Relaxed point defects in AlFe2Pt3 (P4/mmm)

Each is one defect in a periodic cell, named by the atoms that it adds and removes. Nearby atoms may have rearranged, and its site needn't be the most stable one. Unless it was free, the lattice is the bulk crystal's, which may come from another functional.

One Fe vacancy (Al18Fe35Pt54, net moment 2.8 μB), relaxed in r2SCAN:
107
Lattice="0 8.327 0 8.327 8.327 0 16.654 16.654 -21.8552" pbc="T T T"
Al 16.654 16.654 -21.849
Al 16.654 19.419 -21.845
Al 19.408 19.408 -21.815
Al 16.654 22.216 -21.845
Al 19.408 22.227 -21.815
Al 22.227 22.227 -21.815
Al 19.419 24.981 -21.845
Al 22.216 24.981 -21.845
Al 22.227 27.735 -21.815
Pt 20.817 20.817 -20.167
Pt 18.035 18.035 -20.096
Pt 18.03 20.817 -20.082
Pt 18.035 23.6 -20.096
Pt 20.817 23.605 -20.082
Pt 23.6 23.6 -20.096
Pt 20.817 26.357 -20.082
Pt 23.6 26.362 -20.096
Pt 23.605 29.144 -20.082
Fe 13.956 16.654 -18.212
Fe 16.654 19.352 -18.212
Fe 19.478 19.478 -18.213
Fe 19.478 22.157 -18.213
Fe 22.157 22.157 -18.213
Fe 16.654 22.283 -18.212
Fe 19.352 24.981 -18.212
Fe 22.157 27.805 -18.213
Pt 15.278 15.278 -16.446
Pt 15.278 18.03 -16.446
Pt 18.03 18.03 -16.446
Pt 15.282 20.817 -16.424
Pt 18.026 20.817 -16.424
Pt 18.03 23.605 -16.446
Pt 20.817 23.609 -16.424
Pt 20.817 26.353 -16.424
Pt 12.49 12.49 -16.304
Fe 13.943 13.943 -14.611
Fe 13.907 16.654 -14.577
Fe 16.654 16.654 -14.599
Fe 13.943 19.365 -14.611
Fe 16.654 19.401 -14.577
Fe 19.365 19.365 -14.611
Fe 16.654 22.234 -14.577
Fe 19.365 22.27 -14.611
Fe 19.401 24.981 -14.577
Pt 9.715 9.715 -12.656
Pt 9.718 12.49 -12.689
Pt 12.49 12.49 -12.735
Pt 9.715 15.266 -12.656
Pt 12.49 15.263 -12.689
Pt 15.266 15.266 -12.656
Pt 12.49 18.045 -12.689
Pt 15.266 18.042 -12.656
Pt 15.263 20.817 -12.689
Al 11.115 11.115 -10.937
Al 11.115 13.866 -10.937
Al 13.866 13.866 -10.937
Al 11.113 16.654 -10.939
Al 13.868 16.654 -10.939
Al 16.654 16.654 -10.94
Al 13.866 19.442 -10.937
Al 16.654 19.44 -10.939
Al 16.654 22.195 -10.939
Pt 9.713 9.713 -9.217
Pt 9.714 12.49 -9.19
Pt 9.713 15.268 -9.217
Pt 12.49 15.266 -9.19
Pt 15.268 15.268 -9.217
Pt 12.49 18.041 -9.19
Pt 15.268 18.04 -9.217
Pt 15.266 20.817 -9.19
Pt 12.49 12.49 -9.143
Fe 5.61 5.61 -7.288
Fe 5.6 8.327 -7.281
Fe 8.327 8.327 -7.27
Fe 5.61 11.044 -7.288
Fe 11.044 11.044 -7.288
Fe 8.327 11.054 -7.281
Fe 8.327 13.927 -7.281
Fe 11.044 13.937 -7.288
Fe 11.054 16.654 -7.281
Pt 12.49 12.49 -5.574
Pt 6.935 12.49 -5.487
Pt 9.719 12.49 -5.487
Pt 12.49 15.262 -5.487
Pt 12.49 18.046 -5.487
Pt 6.939 6.939 -5.392
Pt 6.939 9.715 -5.392
Pt 9.715 9.715 -5.392
Pt 9.715 15.266 -5.392
Fe 2.843 2.843 -3.635
Fe 2.843 5.484 -3.635
Fe 5.484 5.484 -3.635
Fe 2.868 8.327 -3.63
Fe 5.459 8.327 -3.63
Fe 8.327 8.327 -3.627
Fe 5.484 11.17 -3.635
Fe 8.327 11.195 -3.63
Fe 8.327 13.786 -3.63
Pt 1.391 1.391 -1.76
Pt 1.391 6.936 -1.76
Pt 6.936 6.936 -1.76
Pt 6.936 9.718 -1.76
Pt 1.394 4.163 -1.701
Pt 4.163 6.932 -1.701
Pt 4.163 9.721 -1.701
Pt 6.932 12.49 -1.701
Pt 4.163 4.163 -1.644
